Relaxed structures from a DFT study of O in place of N at the 180° domain wall on (21-30) in wurtzite AlN

They can include metastable forms and reference structures, such as a clean host or a free molecule. Learned potentials proposed many of the starting structures, and made any amorphous part.

The defect with the wall at one place (Al108N107O, charge +1), relaxed in r2SCAN+rVV10:
216
Lattice="10.0516 0 0 0 8.0474 0 -0.0002 2.8696 26.946" pbc="T T T"
N 2.688 0.237 0.371
Al 4.59 0.247 0.374
N 7.714 0.237 0.371
Al 9.616 0.246 0.374
N 0.174 1.938 0.704
Al 2.077 1.928 0.706
N 5.2 1.938 0.704
Al 7.103 1.928 0.705
N 2.684 5.417 1.377
Al 4.594 5.418 1.381
N 7.71 5.417 1.376
Al 9.62 5.418 1.381
N 0.19 7.131 1.674
Al 2.065 7.126 1.665
N 5.215 7.131 1.673
Al 7.091 7.126 1.664
N 2.699 2.538 2.342
Al 4.58 2.535 2.333
N 7.725 2.538 2.341
Al 9.606 2.535 2.334
N 0.188 4.251 2.675
Al 2.07 4.257 2.666
N 5.213 4.252 2.675
Al 7.096 4.257 2.665
N 2.695 7.708 3.333
Al 4.584 7.709 3.332
N 7.721 7.708 3.332
Al 9.61 7.709 3.333
N 0.183 1.384 3.668
Al 2.074 1.383 3.664
N 5.208 1.385 3.667
Al 7.099 1.383 3.663
N 2.696 4.829 4.335
Al 4.585 4.829 4.33
N 7.722 4.829 4.333
Al 9.611 4.829 4.33
N 0.183 6.554 4.661
Al 2.075 6.555 4.653
N 5.209 6.555 4.66
Al 7.101 6.555 4.651
N 2.696 1.958 5.33
Al 4.587 1.957 5.321
N 7.722 1.958 5.328
Al 9.613 1.956 5.322
N 0.184 3.68 5.663
Al 2.074 3.682 5.654
N 5.209 3.681 5.663
Al 7.1 3.681 5.652
N 2.696 7.129 6.323
Al 4.587 7.129 6.313
N 7.722 7.129 6.32
Al 9.613 7.128 6.314
Al 2.074 0.806 6.647
Al 7.099 0.805 6.644
N 0.183 0.804 6.657
N 5.209 0.805 6.655
N 2.695 4.256 7.325
Al 4.587 4.255 7.314
N 7.721 4.256 7.322
Al 9.613 4.254 7.314
Al 2.073 5.981 7.639
Al 7.096 5.981 7.633
N 0.183 5.98 7.656
N 5.207 5.982 7.651
N 2.693 1.377 8.318
Al 4.585 1.38 8.303
N 7.721 1.377 8.315
Al 9.611 1.379 8.304
Al 2.073 3.1 8.634
Al 7.092 3.099 8.627
N 0.183 3.102 8.653
N 5.204 3.103 8.651
N 2.696 6.558 9.316
Al 4.582 6.555 9.304
N 7.725 6.56 9.304
Al 9.603 6.556 9.303
Al 2.068 8.277 9.639
N 5.209 8.274 9.642
Al 7.089 8.275 9.631
N 0.186 8.274 9.651
N 2.702 3.68 10.312
Al 4.582 3.685 10.306
N 7.725 3.678 10.3
Al 9.595 3.681 10.294
N 0.158 5.389 10.621
Al 2.082 5.388 10.591
N 5.2 5.396 10.608
Al 7.106 5.389 10.576
N 2.682 8.875 11.285
Al 4.59 8.885 11.267
N 7.712 8.87 11.275
Al 9.608 8.886 11.268
N 0.161 2.541 11.621
Al 2.078 2.522 11.598
N 5.205 2.528 11.614
Al 7.104 2.515 11.586
Al 0.283 6.037 12.32
Al 5.307 5.998 12.345
N 7.23 5.979 12.344
N 2.153 5.981 12.367
Al 2.791 7.678 12.688
N 4.692 7.683 12.683
Al 7.799 7.686 12.685
N 9.704 7.684 12.703
N 7.239 3.118 13.346
Al 0.281 3.082 13.36
N 2.158 3.136 13.363
Al 5.307 3.115 13.359
Al 2.823 4.829 13.644
Al 7.757 4.83 13.648
N 4.695 4.833 13.651
O 9.701 4.837 13.655
Al 0.292 8.296 14.322
N 2.168 8.294 14.319
Al 5.306 8.285 14.316
N 7.189 8.288 14.32
N 4.681 1.959 14.648
Al 2.801 1.965 14.652
Al 7.815 1.955 14.658
N 9.7 1.972 14.658
N 2.168 5.408 15.296
Al 5.312 5.414 15.323
N 7.219 5.409 15.305
Al 0.311 5.436 15.377
N 4.687 7.133 15.643
N 9.709 7.132 15.63
Al 2.8 7.14 15.651
Al 7.814 7.141 15.654
Al 0.291 2.529 16.329
N 2.174 2.532 16.308
Al 5.305 2.531 16.32
N 7.195 2.531 16.309
Al 2.798 4.255 16.645
N 4.688 4.26 16.632
N 9.709 4.257 16.616
Al 7.813 4.252 16.65
Al 0.28 7.709 17.317
N 2.168 7.704 17.298
Al 5.304 7.706 17.315
N 7.196 7.705 17.302
Al 2.793 9.428 17.646
N 4.682 9.429 17.634
Al 7.813 9.43 17.648
N 9.705 9.429 17.632
Al 0.279 4.83 18.309
N 2.167 4.831 18.289
Al 5.303 4.832 18.308
N 7.196 4.831 18.294
Al 2.791 6.555 18.639
N 4.681 6.555 18.628
Al 7.815 6.555 18.641
N 9.706 6.553 18.623
Al 0.277 10.001 19.306
N 2.166 10.002 19.293
Al 5.301 10.003 19.306
N 7.192 10.003 19.295
Al 2.789 3.68 19.631
N 4.679 3.681 19.621
Al 7.812 3.679 19.634
N 9.704 3.679 19.616
Al 0.275 7.128 20.298
N 2.165 7.128 20.287
Al 5.3 7.129 20.3
N 7.191 7.129 20.288
Al 2.788 8.852 20.631
N 4.678 8.853 20.622
Al 7.812 8.853 20.633
N 9.703 8.851 20.62
Al 0.274 4.253 21.29
N 2.164 4.254 21.28
Al 5.299 4.254 21.292
N 7.19 4.255 21.282
Al 2.787 5.978 21.623
N 4.677 5.978 21.615
Al 7.812 5.978 21.624
N 9.703 5.976 21.613
Al 0.272 9.425 22.291
N 2.164 9.427 22.283
Al 5.298 9.427 22.292
N 7.19 9.427 22.284
Al 2.788 3.105 22.614
N 4.677 3.105 22.61
Al 7.813 3.105 22.615
N 9.703 3.105 22.608
N 2.164 6.55 23.276
N 7.19 6.55 23.277
Al 0.274 6.551 23.28
Al 5.299 6.552 23.281
Al 2.788 8.272 23.612
N 4.678 8.274 23.611
Al 7.814 8.273 23.613
N 9.704 8.273 23.61
Al 0.277 3.677 24.278
N 2.159 3.683 24.268
Al 5.302 3.677 24.279
N 7.185 3.683 24.269
Al 2.792 5.399 24.611
N 4.673 5.396 24.602
Al 7.818 5.399 24.611
N 9.699 5.396 24.602
Al 0.281 8.855 25.28
N 2.157 8.851 25.27
Al 5.307 8.856 25.28
N 7.182 8.851 25.27
Al 2.778 10.564 25.564
N 4.687 10.564 25.567
Al 7.804 10.564 25.564
N 9.713 10.564 25.567
Al 0.269 6.006 26.239
N 2.172 5.996 26.24
Al 5.295 6.006 26.239
N 7.197 5.996 26.24
Al 2.782 7.688 26.571
N 4.684 7.697 26.573
Al 7.808 7.688 26.571
N 9.71 7.697 26.573

The defect with the wall at one place (Al108N107O, charge +1), relaxed in r2SCAN+rVV10:
216
Lattice="10.0516 0 0 0 8.0474 0 -0.0002 2.8696 26.946" pbc="T T T"
N 2.689 0.237 0.371
Al 4.591 0.246 0.374
N 7.715 0.237 0.372
Al 9.617 0.246 0.374
N 0.175 1.938 0.704
Al 2.078 1.929 0.706
N 5.201 1.938 0.704
Al 7.104 1.928 0.706
N 2.686 5.417 1.376
Al 4.595 5.418 1.38
N 7.712 5.417 1.377
Al 9.621 5.417 1.38
N 0.191 7.13 1.675
Al 2.067 7.126 1.665
N 5.217 7.131 1.674
Al 7.093 7.126 1.665
N 2.701 2.538 2.342
Al 4.583 2.535 2.334
N 7.727 2.538 2.342
Al 9.608 2.534 2.334
N 0.19 4.251 2.675
Al 2.072 4.257 2.666
N 5.216 4.252 2.674
Al 7.098 4.257 2.665
N 2.697 7.708 3.334
Al 4.587 7.709 3.333
N 7.723 7.707 3.334
Al 9.613 7.708 3.334
N 0.185 1.384 3.669
Al 2.076 1.383 3.665
N 5.211 1.384 3.668
Al 7.102 1.383 3.665
N 2.699 4.83 4.333
Al 4.588 4.83 4.329
N 7.725 4.83 4.333
Al 9.614 4.829 4.33
N 0.186 6.554 4.663
Al 2.079 6.556 4.655
N 5.212 6.555 4.661
Al 7.105 6.555 4.655
N 2.7 1.957 5.33
Al 4.591 1.956 5.322
N 7.726 1.957 5.33
Al 9.617 1.955 5.323
N 0.188 3.68 5.661
Al 2.078 3.681 5.652
N 5.213 3.681 5.66
Al 7.104 3.681 5.651
N 2.7 7.13 6.325
Al 4.591 7.13 6.315
N 7.727 7.129 6.325
Al 9.617 7.128 6.317
Al 2.078 0.806 6.649
Al 7.104 0.806 6.647
N 0.187 0.805 6.66
N 5.213 0.806 6.657
N 2.7 4.257 7.321
Al 4.591 4.255 7.31
N 7.727 4.255 7.32
Al 9.617 4.253 7.31
Al 2.079 5.98 7.642
Al 7.104 5.979 7.642
N 0.188 5.977 7.658
N 5.213 5.979 7.652
N 2.699 1.381 8.321
Al 4.591 1.381 8.308
N 7.726 1.38 8.32
Al 9.617 1.378 8.31
N 0.188 3.105 8.649
Al 2.078 3.107 8.633
N 5.211 3.107 8.647
Al 7.098 3.104 8.629
N 7.728 6.55 9.318
N 2.696 6.553 9.316
Al 4.589 6.555 9.298
Al 9.617 6.555 9.301
Al 2.077 8.277 9.634
N 5.208 8.277 9.647
Al 7.097 8.273 9.628
N 0.185 8.277 9.656
N 2.704 3.687 10.306
Al 4.588 3.679 10.299
N 7.728 3.683 10.301
Al 9.605 3.675 10.291
Al 2.079 5.402 10.636
N 5.219 5.401 10.638
Al 7.094 5.396 10.624
N 0.19 5.39 10.657
N 7.734 8.846 11.303
N 2.7 8.861 11.31
Al 4.58 8.86 11.301
Al 9.605 8.86 11.305
N 0.159 2.533 11.614
Al 2.084 2.528 11.588
N 5.204 2.52 11.602
Al 7.109 2.511 11.576
Al 9.601 6.04 12.233
N 2.688 5.997 12.28
Al 4.592 6.016 12.257
N 7.736 5.989 12.284
N 0.176 7.693 12.618
Al 2.087 7.694 12.602
N 5.206 7.701 12.602
Al 7.102 7.697 12.598
Al 0.277 3.091 13.35
Al 5.307 3.111 13.345
N 7.229 3.108 13.337
N 2.151 3.136 13.355
Al 2.824 4.804 13.683
N 4.721 4.816 13.674
Al 7.702 4.813 13.675
O 9.701 4.813 13.685
N 2.177 8.302 14.35
N 7.206 8.292 14.348
Al 0.275 8.307 14.363
Al 5.293 8.293 14.357
Al 2.799 1.961 14.647
N 4.674 1.962 14.643
Al 7.817 1.949 14.652
N 9.695 1.978 14.652
N 2.154 5.412 15.294
Al 5.308 5.414 15.324
N 7.203 5.414 15.316
Al 0.3 5.429 15.357
Al 2.795 7.141 15.644
N 4.674 7.127 15.645
N 9.697 7.123 15.629
Al 7.812 7.142 15.652
Al 0.286 2.534 16.326
N 2.17 2.537 16.304
Al 5.3 2.536 16.318
N 7.191 2.535 16.303
Al 2.791 4.257 16.648
N 4.679 4.263 16.635
N 9.704 4.261 16.616
Al 7.809 4.252 16.655
Al 0.276 7.705 17.317
N 2.163 7.701 17.297
Al 5.3 7.705 17.318
N 7.191 7.703 17.303
Al 2.787 9.428 17.641
N 4.678 9.43 17.63
Al 7.807 9.43 17.643
N 9.701 9.428 17.626
Al 0.273 4.831 18.308
N 2.161 4.832 18.29
Al 5.298 4.832 18.31
N 7.19 4.831 18.296
Al 2.786 6.556 18.639
N 4.676 6.555 18.63
Al 7.809 6.556 18.642
N 9.701 6.553 18.623
Al 0.272 10 19.303
N 2.162 10.002 19.29
Al 5.297 10.003 19.303
N 7.188 10.003 19.293
Al 2.784 3.679 19.631
N 4.674 3.68 19.621
Al 7.809 3.679 19.634
N 9.7 3.678 19.615
Al 0.271 7.128 20.298
N 2.161 7.129 20.287
Al 5.297 7.129 20.3
N 7.187 7.129 20.29
Al 2.784 8.853 20.629
N 4.674 8.853 20.62
Al 7.809 8.853 20.631
N 9.7 8.852 20.618
Al 0.27 4.252 21.289
N 2.161 4.254 21.28
Al 5.296 4.253 21.292
N 7.187 4.254 21.283
Al 2.784 5.978 21.623
N 4.674 5.977 21.616
Al 7.809 5.978 21.625
N 9.7 5.976 21.613
Al 0.27 9.425 22.29
N 2.162 9.427 22.282
Al 5.295 9.427 22.291
N 7.188 9.427 22.283
Al 2.785 3.105 22.614
N 4.675 3.105 22.61
Al 7.811 3.105 22.615
N 9.701 3.105 22.608
N 2.163 6.549 23.276
N 7.189 6.55 23.277
Al 0.272 6.551 23.28
Al 5.297 6.551 23.281
Al 2.787 8.272 23.611
N 4.677 8.274 23.611
Al 7.813 8.273 23.612
N 9.702 8.273 23.61
Al 0.276 3.676 24.278
N 2.158 3.682 24.268
Al 5.301 3.677 24.279
N 7.184 3.682 24.27
Al 2.791 5.399 24.611
N 4.672 5.396 24.603
Al 7.817 5.399 24.612
N 9.698 5.396 24.602
Al 0.281 8.855 25.279
N 2.156 8.851 25.27
Al 5.306 8.856 25.28
N 7.182 8.851 25.27
Al 2.778 10.564 25.564
N 4.687 10.564 25.567
Al 7.804 10.564 25.565
N 9.713 10.564 25.567
Al 0.269 6.005 26.239
N 2.172 5.996 26.24
Al 5.295 6.005 26.239
N 7.198 5.996 26.241
Al 2.782 7.688 26.57
N 4.684 7.697 26.572
Al 7.808 7.688 26.57
N 9.71 7.697 26.572

The defect with the wall at one place (Al108N107O, charge +1), relaxed in r2SCAN+rVV10:
216
Lattice="10.0516 0 0 0 8.0474 0 -0.0002 2.8696 26.946" pbc="T T T"
N 2.692 0.237 0.372
Al 4.595 0.246 0.375
N 7.719 0.237 0.373
Al 9.62 0.246 0.375
N 0.179 1.938 0.705
Al 2.082 1.929 0.706
N 5.205 1.938 0.705
Al 7.108 1.929 0.707
N 2.69 5.418 1.377
Al 4.599 5.418 1.381
N 7.716 5.418 1.378
Al 9.625 5.418 1.381
N 0.195 7.131 1.676
Al 2.071 7.126 1.666
N 5.221 7.131 1.675
Al 7.097 7.126 1.667
N 2.705 2.538 2.342
Al 4.587 2.535 2.334
N 7.731 2.538 2.343
Al 9.612 2.535 2.335
N 0.194 4.252 2.676
Al 2.076 4.258 2.666
N 5.22 4.252 2.676
Al 7.102 4.258 2.667
N 2.701 7.708 3.334
Al 4.591 7.709 3.334
N 7.727 7.708 3.336
Al 9.617 7.709 3.335
N 0.19 1.385 3.669
Al 2.08 1.383 3.664
N 5.215 1.385 3.668
Al 7.106 1.383 3.665
N 2.704 4.83 4.334
Al 4.593 4.83 4.331
N 7.729 4.83 4.335
Al 9.618 4.829 4.331
N 0.191 6.554 4.665
Al 2.083 6.556 4.655
N 5.217 6.555 4.662
Al 7.109 6.556 4.657
N 2.704 1.958 5.329
Al 4.595 1.957 5.321
N 7.73 1.958 5.331
Al 9.621 1.956 5.322
N 0.192 3.681 5.664
Al 2.083 3.682 5.654
N 5.218 3.681 5.663
Al 7.108 3.682 5.655
N 2.705 7.13 6.325
Al 4.596 7.13 6.316
N 7.731 7.129 6.328
Al 9.621 7.129 6.318
Al 2.083 0.807 6.645
Al 7.108 0.806 6.647
N 0.192 0.805 6.658
N 5.218 0.807 6.656
N 2.705 4.257 7.322
Al 4.596 4.257 7.312
N 7.731 4.257 7.324
Al 9.62 4.255 7.312
Al 2.084 5.981 7.642
Al 7.108 5.981 7.646
N 0.192 5.979 7.661
N 5.218 5.981 7.655
N 2.705 1.382 8.315
Al 4.596 1.381 8.305
N 7.731 1.381 8.318
Al 9.621 1.38 8.306
Al 2.084 3.105 8.635
N 5.216 3.106 8.649
Al 7.105 3.104 8.636
N 0.193 3.105 8.651
N 2.702 6.556 9.316
Al 4.596 6.557 9.304
N 7.731 6.555 9.323
Al 9.621 6.556 9.307
Al 2.082 8.282 9.628
N 5.216 8.282 9.644
Al 7.105 8.283 9.632
N 0.191 8.282 9.652
N 2.704 3.679 10.308
Al 4.596 3.68 10.296
N 7.726 3.678 10.309
Al 9.611 3.677 10.288
Al 2.082 5.399 10.62
N 5.212 5.405 10.645
Al 7.1 5.399 10.627
N 0.188 5.394 10.663
N 2.707 8.861 11.3
Al 4.592 8.854 11.296
N 7.736 8.861 11.306
Al 9.615 8.856 11.299
N 0.196 2.54 11.64
Al 2.079 2.528 11.621
N 5.218 2.528 11.639
Al 7.099 2.531 11.631
N 2.693 5.984 12.297
Al 4.583 5.992 12.293
N 7.742 5.973 12.314
Al 9.591 6.019 12.266
N 0.179 7.687 12.608
Al 2.092 7.704 12.588
N 5.201 7.694 12.598
Al 7.108 7.699 12.591
N 2.664 3.121 13.275
Al 4.588 3.126 13.263
Al 9.615 3.107 13.252
N 7.741 3.151 13.267
O 0.192 4.83 13.592
Al 2.188 4.826 13.605
N 5.173 4.828 13.605
Al 7.069 4.819 13.594
N 2.177 8.284 14.343
Al 5.3 8.296 14.35
N 7.206 8.296 14.34
Al 0.282 8.308 14.351
Al 2.789 1.923 14.692
N 4.686 1.94 14.674
Al 7.81 1.938 14.686
N 9.728 1.96 14.673
N 2.157 5.413 15.329
N 7.208 5.418 15.335
Al 0.287 5.437 15.397
Al 5.298 5.422 15.365
Al 2.801 7.134 15.644
N 4.672 7.13 15.643
Al 7.815 7.131 15.638
N 9.698 7.128 15.624
Al 0.289 2.532 16.323
N 2.165 2.537 16.314
Al 5.306 2.536 16.314
N 7.188 2.542 16.309
N 4.671 4.255 16.64
Al 7.81 4.26 16.643
N 9.7 4.253 16.621
Al 2.795 4.251 16.651
Al 0.276 7.711 17.316
N 2.165 7.703 17.296
Al 5.305 7.71 17.317
N 7.195 7.707 17.296
Al 2.791 9.426 17.65
N 4.68 9.432 17.634
Al 7.81 9.431 17.646
N 9.703 9.431 17.63
Al 0.274 4.829 18.313
N 2.162 4.83 18.293
Al 5.302 4.83 18.314
N 7.192 4.83 18.296
Al 2.787 6.555 18.638
N 4.678 6.555 18.627
Al 7.809 6.556 18.636
N 9.703 6.553 18.62
Al 0.274 10 19.305
N 2.163 10.002 19.294
Al 5.299 10.003 19.306
N 7.19 10.003 19.294
Al 2.786 3.68 19.634
N 4.676 3.68 19.624
Al 7.81 3.68 19.634
N 9.702 3.678 19.619
Al 0.273 7.128 20.297
N 2.163 7.128 20.287
Al 5.299 7.129 20.299
N 7.19 7.129 20.287
Al 2.787 8.852 20.632
N 4.677 8.853 20.622
Al 7.811 8.852 20.631
N 9.702 8.851 20.62
Al 0.273 4.253 21.291
N 2.163 4.254 21.282
Al 5.299 4.253 21.294
N 7.189 4.254 21.284
Al 2.786 5.978 21.623
N 4.677 5.978 21.615
Al 7.812 5.978 21.623
N 9.703 5.976 21.613
Al 0.272 9.425 22.291
N 2.164 9.427 22.284
Al 5.298 9.426 22.292
N 7.191 9.427 22.284
Al 2.788 3.105 22.615
N 4.677 3.105 22.611
Al 7.814 3.105 22.616
N 9.703 3.104 22.609
N 2.166 6.55 23.276
N 7.192 6.55 23.277
Al 0.275 6.551 23.28
Al 5.301 6.552 23.281
Al 2.79 8.272 23.613
N 4.68 8.274 23.612
Al 7.816 8.272 23.613
N 9.705 8.273 23.611
Al 0.279 3.676 24.279
N 2.161 3.682 24.27
Al 5.305 3.677 24.28
N 7.187 3.682 24.27
Al 2.794 5.399 24.611
N 4.675 5.396 24.603
Al 7.82 5.399 24.611
N 9.701 5.396 24.602
Al 0.284 8.855 25.28
N 2.16 8.851 25.271
Al 5.31 8.856 25.281
N 7.186 8.851 25.271
Al 2.781 10.564 25.565
N 4.691 10.564 25.568
Al 7.807 10.564 25.565
N 9.717 10.564 25.568
Al 0.273 6.005 26.239
N 2.175 5.996 26.241
Al 5.298 6.006 26.24
N 7.202 5.996 26.241
Al 2.786 7.688 26.571
N 4.688 7.697 26.574
Al 7.812 7.688 26.572
N 9.714 7.697 26.573

The defect with the wall at one place (Al108N107O, charge +1), relaxed in r2SCAN+rVV10:
216
Lattice="10.0516 0 0 0 8.0474 0 -0.0002 2.8696 26.946" pbc="T T T"
N 2.693 0.238 0.372
Al 4.595 0.246 0.375
N 7.719 0.237 0.372
Al 9.621 0.246 0.375
N 0.179 1.938 0.705
Al 2.082 1.929 0.706
N 5.205 1.938 0.705
Al 7.108 1.929 0.707
N 2.69 5.418 1.378
Al 4.599 5.418 1.381
N 7.716 5.418 1.378
Al 9.625 5.418 1.381
N 0.195 7.131 1.675
Al 2.071 7.126 1.665
N 5.221 7.131 1.675
Al 7.097 7.126 1.666
N 2.705 2.538 2.342
Al 4.587 2.535 2.334
N 7.731 2.538 2.343
Al 9.612 2.535 2.335
N 0.194 4.252 2.676
Al 2.076 4.258 2.666
N 5.22 4.252 2.676
Al 7.102 4.258 2.667
N 2.701 7.708 3.334
Al 4.591 7.71 3.333
N 7.727 7.708 3.335
Al 9.617 7.709 3.334
N 0.189 1.385 3.67
Al 2.08 1.383 3.664
N 5.215 1.385 3.669
Al 7.106 1.383 3.666
N 2.703 4.83 4.335
Al 4.593 4.83 4.331
N 7.729 4.83 4.336
Al 9.618 4.83 4.331
N 0.19 6.555 4.664
Al 2.083 6.556 4.654
N 5.216 6.556 4.662
Al 7.109 6.556 4.656
N 2.704 1.958 5.33
Al 4.595 1.958 5.322
N 7.73 1.958 5.331
Al 9.62 1.957 5.323
N 0.191 3.681 5.664
Al 2.082 3.682 5.654
N 5.217 3.681 5.663
Al 7.108 3.682 5.655
N 2.704 7.131 6.324
Al 4.595 7.131 6.314
N 7.731 7.13 6.327
Al 9.621 7.13 6.317
Al 2.082 0.807 6.647
Al 7.108 0.807 6.649
N 0.192 0.806 6.66
N 5.217 0.807 6.657
N 2.704 4.257 7.323
Al 4.595 4.257 7.312
N 7.73 4.257 7.325
Al 9.62 4.255 7.313
Al 2.083 5.981 7.639
Al 7.107 5.981 7.644
N 0.191 5.98 7.659
N 5.217 5.981 7.652
N 2.703 1.382 8.317
Al 4.594 1.383 8.306
N 7.73 1.382 8.32
Al 9.619 1.381 8.307
Al 2.083 3.106 8.636
Al 7.104 3.106 8.638
N 0.191 3.106 8.654
N 5.215 3.107 8.651
N 2.701 6.556 9.312
Al 4.594 6.558 9.299
N 7.731 6.556 9.319
Al 9.619 6.557 9.303
Al 2.082 8.281 9.632
N 5.215 8.281 9.645
Al 7.105 8.281 9.636
N 0.19 8.281 9.653
N 2.701 3.683 10.31
Al 4.595 3.682 10.3
N 7.725 3.682 10.313
Al 9.611 3.679 10.294
Al 2.081 5.405 10.617
N 5.213 5.41 10.64
Al 7.1 5.405 10.626
N 0.188 5.4 10.659
N 2.697 8.854 11.303
Al 4.592 8.855 11.292
N 7.729 8.854 11.31
Al 9.616 8.858 11.296
N 0.186 2.547 11.65
Al 2.08 2.528 11.617
N 5.211 2.532 11.64
Al 7.098 2.53 11.624
N 2.688 5.989 12.291
Al 4.585 5.989 12.286
N 7.74 5.977 12.311
Al 9.597 6.013 12.265
N 0.192 7.692 12.642
Al 2.076 7.713 12.628
N 5.216 7.699 12.628
Al 7.095 7.708 12.634
N 2.691 3.105 13.292
Al 4.581 3.102 13.297
N 7.741 3.129 13.298
Al 9.591 3.08 13.29
O 0.185 4.824 13.585
Al 2.2 4.825 13.594
N 5.165 4.825 13.596
Al 7.068 4.823 13.583
N 2.688 8.298 14.262
Al 4.596 8.309 14.263
N 7.72 8.311 14.261
Al 9.615 8.326 14.265
Al 2.088 1.94 14.601
N 0.183 1.978 14.591
N 5.202 1.956 14.594
Al 7.101 1.951 14.598
N 2.156 5.404 15.32
N 7.203 5.412 15.326
Al 0.291 5.435 15.384
Al 5.3 5.423 15.355
Al 2.788 7.108 15.68
N 4.684 7.111 15.671
Al 7.803 7.107 15.673
N 9.717 7.109 15.652
N 2.18 2.54 16.342
N 7.204 2.545 16.341
Al 0.275 2.541 16.363
Al 5.294 2.544 16.357
Al 2.8 4.244 16.646
N 4.67 4.259 16.637
Al 7.815 4.253 16.636
N 9.698 4.257 16.616
Al 0.28 7.709 17.31
N 2.159 7.706 17.301
Al 5.308 7.708 17.312
N 7.19 7.71 17.301
Al 2.795 9.426 17.645
N 4.675 9.424 17.638
Al 7.814 9.431 17.642
N 9.699 9.423 17.633
Al 0.276 4.835 18.311
N 2.164 4.833 18.288
Al 5.304 4.835 18.312
N 7.195 4.833 18.291
Al 2.789 6.555 18.643
N 4.679 6.557 18.63
Al 7.812 6.556 18.64
N 9.704 6.556 18.623
Al 0.276 9.998 19.308
N 2.165 10 19.294
Al 5.302 10.001 19.31
N 7.191 10.001 19.295
Al 2.786 3.679 19.629
N 4.678 3.68 19.62
Al 7.81 3.679 19.629
N 9.703 3.678 19.614
Al 0.274 7.128 20.298
N 2.164 7.129 20.289
Al 5.3 7.129 20.301
N 7.191 7.129 20.289
Al 2.787 8.853 20.633
N 4.677 8.852 20.624
Al 7.812 8.853 20.633
N 9.703 8.851 20.622
Al 0.273 4.252 21.289
N 2.164 4.254 21.279
Al 5.3 4.253 21.291
N 7.19 4.254 21.281
Al 2.787 5.977 21.624
N 4.677 5.977 21.616
Al 7.812 5.977 21.624
N 9.703 5.976 21.613
Al 0.273 9.425 22.292
N 2.165 9.427 22.285
Al 5.299 9.426 22.293
N 7.191 9.427 22.286
Al 2.789 3.105 22.614
N 4.678 3.105 22.61
Al 7.814 3.105 22.614
N 9.704 3.105 22.608
N 2.166 6.549 23.277
N 7.192 6.549 23.277
Al 0.275 6.55 23.28
Al 5.301 6.551 23.282
Al 2.79 8.272 23.613
N 4.68 8.273 23.613
Al 7.816 8.272 23.613
N 9.706 8.273 23.612
Al 0.279 3.676 24.278
N 2.161 3.683 24.269
Al 5.305 3.677 24.279
N 7.187 3.682 24.27
Al 2.794 5.399 24.611
N 4.676 5.396 24.604
Al 7.82 5.399 24.612
N 9.701 5.396 24.603
Al 0.284 8.855 25.281
N 2.16 8.851 25.271
Al 5.31 8.855 25.281
N 7.186 8.851 25.272
Al 2.782 10.564 25.564
N 4.691 10.564 25.568
Al 7.807 10.564 25.565
N 9.717 10.564 25.567
Al 0.273 6.005 26.239
N 2.175 5.996 26.241
Al 5.299 6.005 26.24
N 7.202 5.996 26.241
Al 2.786 7.688 26.571
N 4.688 7.697 26.574
Al 7.812 7.688 26.572
N 9.714 7.697 26.574
